Relaxed crystal structures

La3Cu4As4O2 (I4/mmm), relaxed in r2SCAN:
{"group": "I4/mmm", "cell": {"a": 4.107, "c": 27.975}, "sites": [["La", "2a", 0, 0, 0], ["La", "4e", 0, 0, 0.2932], ["Cu", "8g", 0, 0.5, 0.0968], ["As", "4e", 0, 0, 0.1429], ["As", "4e", 0, 0, 0.4537], ["O", "4d", 0, 0.5, 0.25]]}

HfCuSiAs (P4/nmm), relaxed in PBEsol:
{"group": "P4/nmm", "origin": 2, "cell": {"a": 3.614, "c": 9.478}, "sites": [["Hf", "2c", 0.25, 0.25, 0.2781], ["Cu", "2a", 0.75, 0.25, 0], ["Si", "2b", 0.75, 0.25, 0.5], ["As", "2c", 0.25, 0.25, 0.8192]]}

TbCuAsH (P4/nmm), relaxed in r2SCAN:
{"group": "P4/nmm", "origin": 2, "cell": {"a": 3.867, "c": 7.876}, "sites": [["Tb", "2c", 0.25, 0.25, 0.333], ["Cu", "2a", 0.75, 0.25, 0], ["As", "2c", 0.25, 0.25, 0.8024], ["H", "2b", 0.75, 0.25, 0.5]]}
